Relaxed structures from a DFT study of interstitial H in amorphous In-W oxide (In:W = 14:1)

They can include metastable forms and reference structures, such as a clean host or a free molecule. Learned potentials proposed many of the starting structures, and made any amorphous part.

A periodic cell (HIn56O96W4, charge +1), relaxed in HSE06:
157
Lattice="12.7187 0 0 0 12.7187 0 0 0 12.7187" pbc="T T T"
In 12.411 11.6 0.01
In 5.166 1.395 0.1
In 12.148 8.021 0.275
O 9.257 11.976 0.338
In 7.541 6.907 0.464
O 5.739 7.901 0.657
In 9.471 9.781 0.682
O 6.501 12.308 0.692
In 2.335 6.948 0.793
In 3.284 11.029 0.918
In 7.651 3.466 1.019
In 4.535 4.599 1.044
O 3.476 0.564 1.123
O 0.066 3.186 1.138
O 3.063 8.904 1.082
O 9.727 1.832 1.172
O 11.812 0.406 1.258
In 1.879 2.129 1.355
O 10.425 8.045 1.367
O 6.439 5.27 1.488
O 5.65 2.725 1.641
O 0.505 6.764 1.779
W 9.905 0.175 1.864
O 2.949 3.727 2.021
O 10.625 5.08 2.03
O 7.816 10.161 2.089
O 10.632 11.014 2.051
O 3.756 6.276 2.218
O 5.141 10.439 2.207
W 6.558 11.536 2.324
In 4.538 8.257 2.365
O 8.035 7.308 2.503
O 8.262 0.002 2.774
In 12.503 4.514 2.82
O 2.61 11.324 2.887
O 7.91 3.182 3.074
In 10.072 6.872 3.116
O 5.634 0.169 3.224
O 1.512 1.327 3.207
In 3.422 0.399 3.448
In 6.722 5.863 3.48
O 10.466 0.46 3.634
In 6.019 2.414 3.688
O 0.107 9.084 3.783
In 7.744 8.909 3.922
In 11.177 10.285 3.883
In 12.425 1.107 4.038
O 11.536 3.041 3.997
In 3.268 4.306 4.043
In 0.886 7.182 3.969
O 5.749 7.813 4.024
O 1.373 5.109 4.106
In 9.559 3.651 4.217
O 2.731 8.462 4.214
O 3.935 2.275 4.255
O 11.665 6.184 4.299
O 9.843 8.694 4.291
O 7.061 10.977 4.332
O 8.612 5.598 4.419
In 1.618 10.373 4.35
O 5.493 4.495 4.508
O 12.619 11.742 4.573
In 8.827 12.595 4.965
H 5.867 9.643 5.225
O 3.798 12.414 5.539
O 6.075 1.499 5.58
O 8.972 1.99 5.581
O 10.117 11.051 5.57
In 4.085 7.971 5.657
O 3.593 5.827 5.85
In 5.83 11.944 5.893
O 7.886 8.116 5.974
O 5.386 9.782 6.048
O 12.418 1.27 6.186
O 10.151 4.336 6.263
O 0.721 7.027 6.289
In 4.038 1.725 6.38
O 2.687 3.375 6.4
In 11.687 5.758 6.389
In 8.544 6.026 6.475
O 1.383 10.687 6.469
In 9.75 9.122 6.569
O 7.651 12.513 6.646
In 12.02 11.761 6.706
In 10.664 2.323 6.805
In 5.264 4.918 6.765
In 7.329 2.303 7.016
In 1.905 5.315 6.96
O 7.274 4.532 7.126
O 10.203 7.065 7.195
O 5.324 7.263 7.183
In 1.181 2.235 7.272
O 0.176 4.135 7.29
In 0.947 8.801 7.405
O 3.079 8.879 7.449
O 11.651 9.683 7.394
In 3.089 11.368 7.457
O 10.409 0.276 7.615
In 6.686 8.81 7.616
O 5.264 2.866 7.72
O 2.576 0.762 7.824
O 8.354 10.035 7.992
O 5.071 11.738 7.957
In 8.545 12.218 8.447
O 7.7 6.952 8.536
O 10.621 2.754 8.821
O 2.204 6.324 8.752
In 3.939 7.414 8.777
O 7.943 1.591 8.854
O 12.009 5.926 8.928
O 12.629 11.859 8.882
O 5.305 5.539 8.995
O 0.455 1.991 9.23
In 10.21 6.742 9.439
In 12.22 3.902 9.5
O 0.666 8.902 9.528
In 11.171 0.614 9.602
O 3.256 3.475 9.613
W 7.004 5.667 9.649
In 11.55 10.072 9.605
O 2.773 11.331 9.643
O 8.933 5.147 9.745
O 6.196 9.311 9.694
In 1.492 0.252 9.824
In 5.284 2.628 9.813
O 10.043 8.671 9.83
O 9.958 11.447 9.928
In 5.137 11.6 10.029
In 8.972 3.027 10.141
O 6.949 3.835 10.104
In 0.718 6.781 10.224
In 8.309 9.761 10.192
O 7.315 11.739 10.286
O 3.703 8.166 10.629
O 4.953 0.849 10.762
O 1.074 4.682 10.768
In 2.274 9.646 10.937
O 9.823 1.352 11.1
O 6.688 6.578 11.107
W 2.657 3.843 11.232
O 12.531 0.47 11.334
O 11.058 3.689 11.362
O 11.453 6.662 11.513
In 5.447 8.799 11.619
In 8.091 0.302 11.697
O 4.443 10.641 11.804
O 1.999 2.33 11.906
O 4.486 3.366 11.908
O 1.245 7.878 11.929
O 8.094 8.893 12.108
O 11.457 9.902 12.13
O 7.224 2.077 12.208
O 3.07 5.371 12.252
O 1.607 11.033 12.35
In 11.555 2.045 12.551
O 8.583 5.096 12.714
In 10.624 5.207 12.701

A periodic cell (HIn56O96W4, charge +1), relaxed in r2SCAN:
157
Lattice="12.7187 0 0 0 12.7187 0 0 0 12.7187" pbc="T T T"
In 12.332 11.626 0.002
In 5.109 1.238 0.066
In 10.601 5.065 0.051
In 12.071 8.042 0.145
In 7.54 6.695 0.223
O 9.367 11.849 0.3
O 5.734 7.729 0.632
O 6.314 12.119 0.607
In 2.304 6.724 0.808
In 9.317 9.682 0.919
In 7.708 3.214 0.982
In 4.606 4.478 0.964
O 3.043 8.713 1.048
In 3.206 10.901 1.005
O 3.399 0.497 1.111
O 0.061 3.19 1.131
O 9.695 1.874 1.157
O 11.742 0.361 1.331
In 1.842 2.073 1.26
O 6.521 5.1 1.302
O 5.691 2.558 1.627
O 10.761 8.345 1.642
W 9.767 0.172 1.918
O 2.931 3.686 1.903
O 0.538 6.491 1.896
O 10.58 4.966 2.083
O 8.225 7.048 2.118
O 7.625 10.048 2.21
O 8.017 0.194 2.327
O 3.796 6.122 2.296
In 4.56 8.148 2.337
O 5.044 10.363 2.292
O 10.338 11.034 2.29
W 6.462 11.527 2.299
In 12.562 4.513 2.851
O 2.491 11.346 2.909
In 10.093 6.834 3.013
O 7.896 3.341 3.095
O 5.48 0.077 3.247
O 1.437 1.372 3.173
In 6.896 5.765 3.3
In 3.319 0.445 3.446
O 10.251 0.496 3.706
In 6.014 2.428 3.674
In 3.39 4.456 3.856
O 5.894 7.655 3.9
O 0.053 9.067 3.932
In 12.345 1.089 4.012
O 11.544 3.048 4.036
In 0.909 7.187 3.975
In 11.101 10.226 4.003
O 2.77 8.472 4.15
O 9.577 8.671 4.066
O 3.892 2.326 4.243
In 9.571 3.741 4.247
O 1.451 5.088 4.312
O 11.669 6.185 4.272
In 7.35 9.195 4.294
O 7.41 11.408 4.28
O 5.552 4.481 4.421
In 1.582 10.374 4.402
O 8.652 5.745 4.478
O 12.511 11.761 4.577
H 9.395 8.368 4.98
In 8.992 12.593 5.342
O 6.112 1.509 5.513
In 4.269 8.113 5.531
O 5.65 9.856 5.563
O 3.787 12.426 5.569
O 8.999 2.058 5.655
In 5.861 11.987 5.673
O 3.749 5.964 5.793
O 10.12 10.865 5.773
O 8.094 8.339 6.114
O 12.486 1.305 6.203
O 0.686 7.12 6.241
O 10.144 4.404 6.272
In 4.076 1.732 6.357
In 11.676 5.819 6.383
O 2.855 3.462 6.548
O 1.346 10.764 6.482
In 8.495 6.175 6.551
In 5.21 4.776 6.712
In 1.92 5.369 6.657
In 10.761 2.446 6.822
In 12.072 11.805 6.773
O 7.539 12.628 6.822
In 7.378 2.287 7.042
O 5.468 7.591 7.15
O 7.253 4.617 7.194
In 1.27 2.298 7.281
O 0.177 4.189 7.261
O 10.259 7.077 7.287
In 9.75 9.186 7.251
In 0.992 8.832 7.435
O 3.129 9.025 7.357
O 10.343 0.33 7.525
In 3.125 11.358 7.453
In 6.384 9.392 7.565
O 11.752 9.754 7.568
O 5.37 2.762 7.721
O 2.658 0.777 7.851
O 5.196 11.292 7.933
O 8.169 10.222 8.19
O 2.294 6.373 8.465
O 7.717 7.069 8.521
In 4.019 7.477 8.62
In 8.486 12.325 8.614
O 5.269 5.604 8.802
O 10.609 2.795 8.872
O 12.674 11.976 8.927
O 7.774 1.653 9.052
O 12.123 6.031 9.119
O 0.49 2.051 9.212
In 12.293 3.968 9.499
W 6.981 5.709 9.481
O 9.981 8.803 9.538
In 11.206 0.736 9.589
O 3.444 3.377 9.559
O 8.934 5.205 9.606
In 10.276 6.783 9.605
O 0.744 8.927 9.578
O 2.803 11.359 9.647
In 11.614 10.188 9.748
In 5.626 2.363 9.815
O 6.026 9.292 9.845
In 1.59 0.366 9.886
O 9.999 11.628 9.966
O 6.929 3.93 10.105
In 1.112 6.777 10.109
In 5.105 11.425 10.093
In 8.172 9.666 10.295
In 8.995 3.211 10.366
O 7.28 11.663 10.403
O 3.457 8.001 10.527
O 4.821 0.698 10.71
O 1.272 4.686 10.692
In 2.247 9.697 10.95
O 6.627 6.6 10.991
W 2.813 3.731 11.147
O 9.856 1.447 11.158
O 12.556 0.512 11.368
O 11.228 3.718 11.353
In 5.164 8.549 11.637
In 8.227 0.225 11.701
O 10.893 6.774 11.694
O 2.045 2.208 11.759
O 4.249 10.46 11.844
O 4.55 3.215 11.914
O 11.512 9.914 11.943
O 1.157 7.673 11.982
O 7.121 1.899 12.097
O 8.247 8.725 12.145
O 3.239 5.325 12.188
O 8.623 4.59 12.379
O 1.521 10.941 12.455
In 11.53 2.022 12.591

A periodic cell (HIn56O96W4, charge +1), relaxed in HSE06:
157
Lattice="12.7187 0 0 0 12.7187 0 0 0 12.7187" pbc="T T T"
In 5.108 1.28 0.094
In 7.532 6.687 0.252
O 9.35 11.82 0.294
O 5.737 7.742 0.609
O 6.3 12.131 0.626
In 2.274 6.764 0.846
In 7.679 3.269 1.002
In 4.579 4.499 1.002
In 9.259 9.654 0.987
In 3.195 10.895 1.015
O 3.403 0.51 1.13
O 9.713 1.831 1.142
O 3.053 8.717 1.078
O 0.055 3.141 1.161
O 11.732 0.311 1.266
In 1.845 2.08 1.314
O 6.471 5.13 1.382
O 5.663 2.589 1.65
O 10.761 8.318 1.56
W 9.777 0.144 1.894
O 2.922 3.692 1.945
O 10.622 5.015 2.015
O 0.608 6.424 2.001
O 8.211 7.079 2.145
O 7.588 10.033 2.233
O 8.039 0.15 2.313
O 3.786 6.142 2.309
In 4.584 8.14 2.327
O 5.045 10.369 2.279
O 10.339 11.009 2.283
W 6.457 11.524 2.3
In 12.553 4.53 2.835
O 2.516 11.33 2.929
In 10.104 6.831 2.98
O 7.903 3.28 3.094
O 1.432 1.322 3.189
O 5.491 0.056 3.27
In 6.88 5.811 3.335
In 3.326 0.431 3.448
O 10.267 0.473 3.676
In 5.998 2.465 3.681
In 3.373 4.451 3.87
O 5.883 7.692 3.923
O 0.063 9.066 3.935
In 12.339 1.098 4.024
O 11.534 3.052 3.99
In 0.919 7.182 4.014
O 9.616 8.665 4.024
In 11.113 10.223 3.997
O 3.881 2.306 4.248
In 9.561 3.699 4.249
O 2.77 8.475 4.232
O 11.666 6.175 4.268
In 7.358 9.206 4.336
O 7.419 11.399 4.261
O 5.511 4.5 4.419
O 1.481 5.094 4.397
In 1.588 10.358 4.403
O 8.651 5.687 4.456
O 12.504 11.764 4.592
H 9.385 8.355 4.928
In 9.003 12.571 5.324
O 6.104 1.533 5.507
O 9.005 2.021 5.644
In 4.3 8.14 5.581
O 5.685 9.887 5.615
In 5.875 12.013 5.61
O 3.815 12.417 5.582
O 10.109 10.842 5.752
O 3.799 6.021 5.922
O 8.18 8.265 6.044
O 12.49 1.339 6.192
In 4.066 1.72 6.348
O 10.162 4.36 6.261
O 0.678 7.119 6.266
In 11.687 5.786 6.357
In 8.514 6.124 6.523
O 1.358 10.766 6.476
O 2.89 3.48 6.555
In 5.199 4.726 6.73
In 1.941 5.392 6.673
In 12.066 11.789 6.746
In 10.747 2.405 6.813
O 7.532 12.596 6.787
In 7.37 2.277 7.021
O 7.251 4.56 7.118
O 5.486 7.703 7.246
In 9.737 9.144 7.23
In 1.271 2.34 7.254
O 0.207 4.22 7.264
O 10.269 7.02 7.281
In 1.001 8.84 7.417
O 3.122 9.04 7.391
O 10.356 0.302 7.492
O 11.746 9.732 7.53
In 3.127 11.365 7.456
O 5.354 2.728 7.727
In 6.31 9.515 7.665
O 2.634 0.784 7.8
O 5.163 11.333 8.016
O 8.172 10.203 8.175
O 2.286 6.363 8.509
O 7.76 6.967 8.5
In 4 7.453 8.627
In 8.489 12.315 8.579
O 5.302 5.585 8.793
O 10.671 2.743 8.855
O 12.653 11.98 8.877
O 7.881 1.648 8.962
O 12.105 5.999 9.146
O 0.555 2.093 9.199
In 12.297 3.954 9.513
W 6.998 5.673 9.492
In 10.241 6.744 9.547
O 9.977 8.77 9.499
In 11.183 0.69 9.578
O 3.425 3.407 9.617
O 8.938 5.129 9.627
O 0.759 8.929 9.561
O 2.781 11.405 9.649
In 11.612 10.164 9.672
In 1.552 0.366 9.798
In 5.463 2.466 9.824
O 6.095 9.361 9.916
O 10.001 11.579 9.901
O 6.926 3.877 10.08
In 1.066 6.786 10.106
In 5.132 11.481 10.148
In 8.985 3.105 10.215
In 8.24 9.722 10.316
O 7.315 11.716 10.395
O 3.492 8.056 10.525
O 4.864 0.745 10.743
O 1.25 4.701 10.714
In 2.265 9.731 10.911
O 6.659 6.573 10.976
O 9.84 1.416 11.128
W 2.774 3.777 11.202
O 12.561 0.526 11.316
O 11.201 3.692 11.359
O 10.859 6.766 11.619
In 5.185 8.601 11.639
In 8.206 0.248 11.748
O 2.034 2.283 11.843
O 11.562 9.955 11.822
O 4.245 10.492 11.847
O 4.538 3.258 11.939
O 1.112 7.631 11.995
O 8.267 8.75 12.148
O 7.138 1.918 12.177
O 3.191 5.335 12.242
O 8.551 4.738 12.492
O 1.528 10.899 12.461
In 11.533 2.017 12.589
In 12.361 11.633 12.649
In 10.557 5.082 12.712
In 11.986 8.1 12.712

A periodic cell (HIn56O96W4, charge +1), relaxed in r2SCAN:
157
Lattice="12.7187 0 0 0 12.7187 0 0 0 12.7187" pbc="T T T"
In 10.721 5.14 0.026
In 12.385 11.642 0.045
In 5.148 1.358 0.103
In 12.187 8.012 0.297
O 9.368 11.972 0.256
In 7.636 6.859 0.435
O 6.391 12.233 0.569
In 9.572 9.776 0.714
In 2.346 6.827 0.804
O 5.839 7.85 0.806
In 4.633 4.561 0.941
O 3.214 8.77 0.944
In 3.267 10.978 0.943
In 7.766 3.39 1.004
O 3.434 0.542 1.104
O 9.728 1.946 1.148
O 0.04 3.294 1.085
O 11.82 0.473 1.294
In 1.802 2.114 1.267
O 6.52 5.213 1.425
O 5.708 2.678 1.627
O 10.663 8.218 1.605
O 2.969 3.687 1.843
W 9.816 0.236 1.852
O 0.555 6.622 1.85
O 7.779 10.122 1.943
O 10.595 5.098 2.082
O 10.547 11.09 2.122
O 5.136 10.381 2.225
W 6.576 11.481 2.211
O 3.781 6.152 2.266
O 8.096 0.208 2.398
O 8.11 7.293 2.491
In 4.517 8.185 2.47
In 12.508 4.533 2.868
O 2.571 11.309 2.869
O 7.892 3.353 3.13
O 1.472 1.391 3.163
In 10.093 6.898 3.194
O 5.579 0.065 3.257
In 3.356 0.423 3.383
In 6.815 5.762 3.441
O 10.312 0.48 3.652
In 6.032 2.41 3.662
In 3.34 4.341 3.815
O 0.143 9.055 3.81
In 11.167 10.22 3.877
In 12.374 1.063 3.978
O 11.532 3.01 3.993
In 0.935 7.166 4.014
O 5.835 7.658 4.022
In 7.657 8.918 3.996
O 7.431 11.157 4.134
O 3.917 2.269 4.211
O 2.839 8.442 4.151
In 9.567 3.714 4.304
O 1.476 5.083 4.259
O 11.704 6.118 4.326
O 9.804 8.692 4.357
In 1.642 10.362 4.38
O 5.426 4.476 4.482
O 12.602 11.732 4.486
O 8.615 5.68 4.561
In 8.908 12.553 5.154
In 5.836 11.971 5.383
O 6.128 1.513 5.528
O 3.76 12.416 5.538
O 8.973 1.96 5.628
In 4.305 8.141 5.65
O 5.398 9.963 5.612
O 10.21 11.013 5.642
O 3.735 6.096 6.136
O 7.825 8.329 6.062
O 12.52 1.243 6.177
In 4.078 1.669 6.335
O 10.188 4.264 6.305
O 0.656 7.071 6.26
O 2.922 3.482 6.503
In 11.617 5.768 6.457
O 1.349 10.748 6.465
In 8.275 6.266 6.568
In 9.742 9.141 6.668
In 12.074 11.759 6.701
O 7.495 12.351 6.659
In 10.756 2.3 6.787
In 5.108 4.679 6.766
In 1.902 5.383 6.809
In 7.368 2.315 7.033
O 7.187 4.567 7.124
O 10.106 7.061 7.213
In 1.307 2.264 7.258
O 0.241 4.119 7.256
O 5.473 7.755 7.396
In 0.93 8.812 7.414
O 3.035 8.981 7.394
In 6.467 9.559 7.394
In 3.177 11.266 7.427
O 11.667 9.676 7.453
O 10.375 0.25 7.565
O 5.325 2.698 7.75
O 2.686 0.739 7.836
O 8.344 10.081 8.127
O 5.186 11.216 8.102
In 8.496 12.217 8.471
In 3.891 7.409 8.65
O 2.103 6.394 8.674
O 7.704 6.976 8.702
O 10.653 2.689 8.826
O 7.927 1.546 8.892
O 5.253 5.537 8.875
O 11.95 5.914 8.895
O 12.637 11.889 8.894
O 0.536 2.016 9.199
In 12.253 3.893 9.455
In 10.13 6.713 9.461
In 11.169 0.617 9.589
O 3.28 3.492 9.565
W 6.927 5.606 9.64
H 6.502 8.207 9.639
O 0.664 8.915 9.563
O 8.893 5.084 9.715
In 11.576 10.107 9.654
O 2.778 11.331 9.653
In 1.534 0.281 9.828
In 5.293 2.543 9.835
O 10.102 8.67 9.787
O 6.326 9.08 10.032
O 9.948 11.476 9.978
O 6.924 3.776 10.073
In 5.06 11.564 10.134
In 8.994 3.028 10.169
In 0.68 6.791 10.203
In 8.401 9.738 10.303
O 7.257 11.646 10.34
O 3.633 8.158 10.539
O 4.831 0.798 10.776
O 1.092 4.707 10.761
In 2.216 9.644 10.931
O 9.833 1.355 11.115
W 2.674 3.847 11.185
O 6.555 6.431 11.158
O 12.549 0.484 11.332
O 11.096 3.692 11.308
O 11.446 6.663 11.541
In 8.106 0.259 11.672
O 2.001 2.309 11.829
O 4.373 10.58 11.85
O 4.512 3.31 11.867
In 5.148 8.635 11.851
O 1.256 7.822 11.964
O 11.487 9.909 12.117
O 7.204 2.03 12.168
O 3.177 5.392 12.176
O 8.362 8.695 12.154
O 1.569 10.973 12.414
In 11.537 2.05 12.534
O 8.666 5.013 12.646

A periodic cell (HIn56O96W4, charge +1), relaxed in HSE06:
157
Lattice="12.7187 0 0 0 12.7187 0 0 0 12.7187" pbc="T T T"
In 5.145 1.391 0.108
In 12.198 8.019 0.326
O 9.365 11.97 0.265
In 7.63 6.879 0.439
O 6.39 12.254 0.589
In 9.595 9.784 0.724
In 2.362 6.901 0.783
O 5.855 7.874 0.786
O 3.278 8.818 0.904
In 3.256 11.015 0.932
In 7.735 3.409 1.016
In 4.611 4.583 0.979
O 3.444 0.555 1.12
O 0.057 3.245 1.119
O 9.743 1.919 1.151
O 11.807 0.432 1.256
In 1.829 2.125 1.311
O 6.502 5.227 1.447
O 5.697 2.691 1.644
O 10.707 8.286 1.665
O 0.594 6.759 1.839
W 9.82 0.224 1.857
O 2.995 3.681 1.901
O 7.771 10.132 1.914
O 10.671 5.17 2.008
O 3.776 6.205 2.214
O 5.147 10.392 2.229
O 10.518 11.095 2.155
W 6.584 11.475 2.207
O 8.108 0.184 2.41
O 8.12 7.289 2.498
In 4.533 8.193 2.462
In 12.488 4.514 2.856
O 2.577 11.293 2.873
O 7.889 3.321 3.131
O 1.472 1.355 3.18
In 10.107 6.899 3.173
O 5.593 0.056 3.272
In 3.364 0.397 3.394
In 6.803 5.765 3.446
O 10.313 0.482 3.65
In 6.022 2.4 3.666
In 3.302 4.271 3.882
In 11.17 10.197 3.871
In 12.366 1.065 3.986
O 11.499 3.002 3.952
In 0.951 7.153 4.006
O 5.839 7.662 4.019
In 7.669 8.901 3.99
O 0.137 9.04 3.96
O 7.421 11.115 4.12
O 3.919 2.23 4.225
O 1.45 5.074 4.157
O 2.851 8.443 4.154
In 9.543 3.663 4.33
O 11.705 6.115 4.31
O 9.799 8.678 4.361
In 1.641 10.365 4.385
O 5.396 4.477 4.476
O 8.61 5.641 4.543
O 12.591 11.733 4.494
In 8.9 12.523 5.139
In 5.835 11.95 5.362
O 6.121 1.511 5.537
O 3.781 12.401 5.546
O 8.957 1.924 5.635
O 10.204 10.997 5.625
In 4.299 8.14 5.662
O 5.379 9.96 5.651
O 7.824 8.309 6.056
O 12.491 1.258 6.175
O 3.732 6.095 6.177
In 4.074 1.661 6.338
O 10.213 4.213 6.301
O 0.679 7.027 6.279
O 2.895 3.487 6.443
In 11.638 5.723 6.407
In 8.282 6.257 6.53
O 1.355 10.75 6.464
In 9.733 9.127 6.64
O 7.488 12.285 6.63
In 12.062 11.747 6.681
In 10.713 2.247 6.814
In 5.119 4.689 6.758
In 1.93 5.402 6.931
In 7.343 2.33 7.017
O 7.19 4.557 7.067
In 1.29 2.284 7.215
O 10.126 7.026 7.16
O 0.264 4.153 7.264
O 5.458 7.776 7.425
In 0.917 8.808 7.377
O 3.011 8.97 7.389
In 6.468 9.558 7.402
O 11.657 9.66 7.422
In 3.186 11.255 7.422
O 10.362 0.211 7.565
O 5.298 2.72 7.745
O 2.663 0.744 7.778
O 8.339 10.058 8.129
O 5.168 11.186 8.142
In 8.474 12.194 8.454
O 7.748 6.92 8.669
In 3.892 7.454 8.681
O 7.978 1.541 8.813
O 10.698 2.639 8.843
O 2.13 6.411 8.757
O 5.288 5.537 8.867
O 11.94 5.89 8.933
O 12.604 11.889 8.866
O 0.621 2.069 9.181
In 10.102 6.694 9.367
In 12.261 3.876 9.471
O 0.644 8.918 9.529
In 11.12 0.564 9.604
O 3.275 3.54 9.598
W 6.954 5.581 9.622
In 11.555 10.071 9.601
O 2.752 11.361 9.641
In 1.499 0.285 9.744
O 8.914 5.045 9.72
H 6.492 8.192 9.749
In 5.239 2.607 9.838
O 10.095 8.632 9.768
O 6.934 3.747 10.035
O 9.95 11.427 9.956
In 8.998 2.988 10.122
O 6.358 9.078 10.108
In 5.069 11.614 10.142
In 0.638 6.804 10.229
In 8.419 9.729 10.315
O 7.277 11.669 10.337
O 3.653 8.257 10.537
O 4.873 0.844 10.772
O 1.079 4.715 10.777
In 2.175 9.671 10.896
O 9.793 1.335 11.1
O 6.611 6.4 11.126
W 2.654 3.88 11.213
O 12.532 0.504 11.29
O 11.105 3.664 11.323
O 11.483 6.682 11.577
In 8.081 0.262 11.712
O 2.009 2.361 11.882
O 4.503 3.346 11.891
O 1.259 7.866 11.945
In 5.109 8.735 11.903
O 4.397 10.677 11.863
O 11.493 9.909 12.134
O 7.202 2.035 12.209
O 3.143 5.4 12.205
O 8.42 8.688 12.165
O 1.568 10.977 12.404
In 11.543 2.044 12.553
O 8.645 5.034 12.692
In 10.688 5.155 12.684
In 12.386 11.651 12.698

A periodic cell (HIn56O96W4, charge -1), relaxed in r2SCAN:
157
Lattice="12.7187 0 0 0 12.7187 0 0 0 12.7187" pbc="T T T"
O 8.6 5.086 0.005
In 10.648 5.17 0.03
In 12.403 11.619 0.049
In 5.174 1.399 0.107
In 12.17 8.012 0.276
O 9.307 11.984 0.314
In 7.543 6.932 0.478
O 6.497 12.259 0.599
In 2.351 6.928 0.746
O 5.74 7.964 0.683
In 9.521 9.786 0.737
In 3.256 11.031 0.874
In 7.662 3.468 1.017
O 3.462 0.59 1.1
O 9.752 1.893 1.149
O 0.083 3.283 1.095
In 4.511 4.614 1.097
O 3.023 8.907 1.059
O 11.855 0.467 1.301
In 1.879 2.165 1.321
O 6.44 5.287 1.482
O 10.541 8.114 1.488
O 5.672 2.726 1.657
O 0.533 6.701 1.803
W 9.893 0.22 1.85
O 2.942 3.729 2.105
O 10.583 5.069 2.093
O 7.818 10.165 2.077
O 10.671 11.057 2.064
O 3.744 6.306 2.205
O 5.113 10.444 2.228
W 6.551 11.538 2.277
In 4.49 8.287 2.388
O 8.041 7.348 2.518
O 8.225 0.078 2.666
In 12.542 4.58 2.816
O 2.45 11.37 2.762
O 5.605 0.18 3.118
O 7.924 3.216 3.076
O 1.513 1.419 3.208
In 10.056 6.906 3.168
In 3.386 0.384 3.406
In 6.729 5.863 3.481
O 10.425 0.483 3.638
In 6.023 2.401 3.689
O 0.168 9.1 3.88
In 11.215 10.284 3.897
In 12.411 1.108 3.994
O 11.576 3.063 3.968
In 0.967 7.203 3.988
O 5.766 7.807 4.019
In 7.66 8.948 3.999
In 9.598 3.694 4.176
In 3.241 4.194 4.173
O 1.379 5.114 4.191
O 2.834 8.529 4.177
O 3.948 2.186 4.326
O 11.689 6.22 4.293
O 9.815 8.746 4.32
O 7.153 11.074 4.29
O 8.618 5.631 4.438
In 1.699 10.44 4.397
O 5.505 4.459 4.492
O 12.648 11.769 4.556
In 8.809 12.586 4.969
O 3.713 12.208 5.373
O 6.13 1.375 5.479
O 8.973 1.994 5.545
In 4.235 8.126 5.649
O 10.16 11.087 5.593
O 3.62 5.877 5.807
In 5.834 11.867 5.821
O 7.874 8.126 6.01
O 12.342 1.263 6.158
O 10.157 4.346 6.241
O 0.728 7.038 6.278
O 5.304 9.91 6.346
O 2.724 3.376 6.362
In 11.698 5.769 6.376
In 4.05 1.511 6.464
In 8.524 6.033 6.511
O 1.387 10.701 6.508
In 9.75 9.133 6.581
In 5.272 4.924 6.732
In 12.038 11.781 6.716
O 7.657 12.497 6.675
In 10.629 2.339 6.818
In 7.319 2.239 6.937
In 1.933 5.331 6.91
O 7.291 4.482 7.103
In 1.148 2.262 7.179
O 10.22 7.069 7.193
O 5.372 7.238 7.169
O 0.173 4.148 7.266
In 0.912 8.81 7.397
O 3.034 8.841 7.434
O 11.639 9.689 7.415
In 3.267 11.192 7.415
O 5.272 2.882 7.578
In 6.655 8.87 7.644
O 10.334 0.305 7.662
O 2.395 0.703 7.705
O 4.944 12.555 7.774
O 8.384 10.027 8.023
O 7.76 6.873 8.536
In 8.5 12.178 8.486
O 2.23 6.289 8.734
O 10.527 2.797 8.831
In 3.961 7.405 8.751
H 4.78 10.246 8.844
O 7.694 1.602 8.92
O 12.014 5.926 8.927
O 12.559 11.858 8.887
O 5.288 5.548 8.992
O 0.368 1.989 9.166
In 10.184 6.698 9.432
In 12.203 3.898 9.497
O 0.676 8.887 9.532
In 11.128 0.626 9.619
In 5.489 2.386 9.586
O 3.411 3.337 9.619
O 2.707 11.37 9.587
In 1.459 0.28 9.724
W 6.974 5.655 9.685
In 11.564 10.072 9.653
O 8.916 5.111 9.821
O 6.442 8.938 9.804
O 10.103 8.63 9.853
In 5.033 11.663 9.917
O 9.914 11.418 9.995
In 8.902 3.02 10.207
O 6.877 3.834 10.163
In 0.763 6.742 10.219
In 8.363 9.688 10.245
O 7.241 11.661 10.265
O 3.674 8.125 10.623
O 1.139 4.631 10.695
O 4.943 0.832 10.779
In 2.29 9.673 10.894
O 9.756 1.329 11.089
W 2.737 3.767 11.201
O 6.664 6.516 11.181
O 12.483 0.478 11.336
O 11.051 3.674 11.358
O 11.47 6.624 11.548
In 5.408 8.798 11.606
In 8.041 0.23 11.682
O 4.37 10.638 11.775
O 1.96 2.275 11.852
O 1.246 7.877 11.919
O 4.42 3.321 12.061
O 11.467 9.905 12.127
O 7.232 2.06 12.194
O 3.079 5.361 12.213
O 8.221 8.812 12.182
O 1.578 11.053 12.303
In 11.592 2.058 12.55
